Relaxed surfaces of HfPt3 (Pmmn)

Miller indices refer to the conventional cell with roughly a = 4.6 Å, b = 5.7 Å, c = 4.9 Å. A slab's termination, or an adsorbate's site, needn't be the most stable one. Unless it was free, the lattice is the bulk crystal's, which may come from another functional.

A (001) slab (6 Hf and 18 Pt atoms), relaxed in r2SCAN:
24
Lattice="4.552 0 0 0 5.6692 0 0 0 28.3859" pbc="T T F"
Pt 1.138 0.004 7.574
Pt 1.138 2.83 7.574
Pt 3.414 4.252 8.084
Hf 3.414 1.417 8.452
Hf 1.138 4.252 9.903
Pt 1.138 1.417 10.106
Pt 3.414 0.005 10.852
Pt 3.414 2.83 10.852
Pt 1.138 2.87 12.519
Pt 1.138 5.634 12.519
Pt 3.414 4.252 13.331
Hf 3.414 1.417 13.359
Hf 1.138 4.252 15.027
Pt 1.138 1.417 15.055
Pt 3.414 0.035 15.867
Pt 3.414 2.799 15.867
Pt 1.138 2.839 17.534
Pt 1.138 5.665 17.534
Pt 3.414 4.252 18.28
Hf 3.414 1.417 18.483
Hf 1.138 4.252 19.934
Pt 1.138 1.417 20.302
Pt 3.414 2.839 20.812
Pt 3.414 5.665 20.812

A (100) slab (6 Hf and 18 Pt atoms), relaxed in r2SCAN:
24
Lattice="5.0227 0 0 0 5.6692 0 0 0 26.3799" pbc="T T F"
Pt 1.644 0.061 7.514
Pt 4.232 1.417 7.454
Pt 1.644 2.773 7.514
Hf 4.232 4.252 7.619
Pt 3.368 0.013 9.781
Hf 0.816 1.417 9.751
Pt 3.368 2.822 9.781
Pt 0.908 4.252 9.756
Hf 4.218 4.252 12.049
Pt 4.138 1.417 12.054
Pt 1.672 2.852 12.052
Pt 1.672 5.652 12.052
Pt 3.35 0.018 14.328
Hf 0.805 1.417 14.331
Pt 3.35 2.817 14.328
Pt 0.885 4.252 14.326
Pt 4.114 1.417 16.624
Pt 1.655 2.847 16.599
Hf 4.207 4.252 16.629
Pt 1.655 5.657 16.599
Hf 0.79 1.417 18.761
Pt 3.378 2.896 18.866
Pt 0.79 4.252 18.926
Pt 3.378 5.608 18.866

A (102) slab (10 Hf and 30 Pt atoms), relaxed in r2SCAN:
40
Lattice="5.6692 0 0 0 10.3975 0 0 0 24.2568" pbc="T T F"
Pt 2.875 4.64 7.647
Pt 5.628 4.64 7.647
Pt 1.417 9.748 7.556
Hf 4.252 9.796 7.728
Pt 0.027 1.754 7.87
Pt 2.808 1.754 7.87
Pt 4.252 7 7.926
Hf 1.417 6.976 8.012
Hf 4.252 3.332 9.72
Pt 1.417 3.413 9.658
Pt 2.853 8.555 9.763
Pt 5.651 8.555 9.763
Hf 1.417 0.613 10.01
Pt 4.252 0.516 10.169
Pt 0.017 5.799 10.178
Pt 2.817 5.799 10.178
Pt 2.855 2.169 11.904
Pt 5.648 2.169 11.904
Pt 1.417 7.429 11.932
Hf 4.252 7.384 11.999
Pt 4.252 4.527 12.325
Hf 1.417 4.573 12.258
Pt 0.021 9.788 12.353
Pt 2.814 9.788 12.353
Pt 1.417 1.043 14.088
Pt 2.852 6.158 14.079
Pt 5.652 6.158 14.079
Hf 4.252 0.946 14.247
Pt 0.018 3.402 14.494
Pt 2.816 3.402 14.494
Hf 1.417 8.625 14.537
Pt 4.252 8.544 14.599
Hf 4.252 4.981 16.244
Pt 1.417 4.956 16.331
Pt 2.861 10.203 16.387
Pt 5.643 10.203 16.387
Hf 1.417 2.161 16.529
Pt 0.041 7.317 16.61
Pt 2.794 7.317 16.61
Pt 4.252 2.209 16.701

A (021) slab (10 Hf and 30 Pt atoms), relaxed in r2SCAN:
40
Lattice="4.552 0 0 0 11.5347 0 0 0 25.7506" pbc="T T F"
Pt 3.414 1.343 7.524
Pt 3.414 4.176 7.69
Hf 3.414 7.214 7.738
Pt 3.414 10.098 7.682
Pt 1.138 11.497 8.082
Pt 1.138 5.784 8.32
Pt 1.138 8.71 8.305
Hf 1.138 2.777 8.386
Hf 3.414 0.018 9.951
Pt 3.414 5.72 9.963
Pt 3.414 8.597 10.03
Pt 3.414 2.835 10.12
Pt 1.138 1.436 10.838
Pt 1.138 4.31 10.786
Hf 1.138 7.174 10.776
Pt 1.138 10.1 10.849
Pt 3.414 10.082 12.45
Pt 3.414 1.449 12.453
Hf 3.414 4.377 12.486
Pt 3.414 7.214 12.487
Pt 1.138 2.926 13.297
Pt 1.138 5.827 13.301
Pt 1.138 8.695 13.263
Hf 1.138 11.532 13.264
Pt 3.414 2.939 14.912
Pt 3.414 5.809 14.901
Pt 3.414 0.064 14.964
Hf 3.414 8.735 14.974
Pt 1.138 1.539 15.63
Pt 1.138 7.312 15.721
Hf 1.138 4.356 15.799
Pt 1.138 10.189 15.788
Hf 3.414 1.598 17.364
Pt 3.414 7.199 17.446
Pt 3.414 10.125 17.43
Pt 3.414 4.412 17.668
Hf 1.138 8.695 18.012
Pt 1.138 0.198 18.061
Pt 1.138 5.811 18.069
Pt 1.138 3.031 18.227
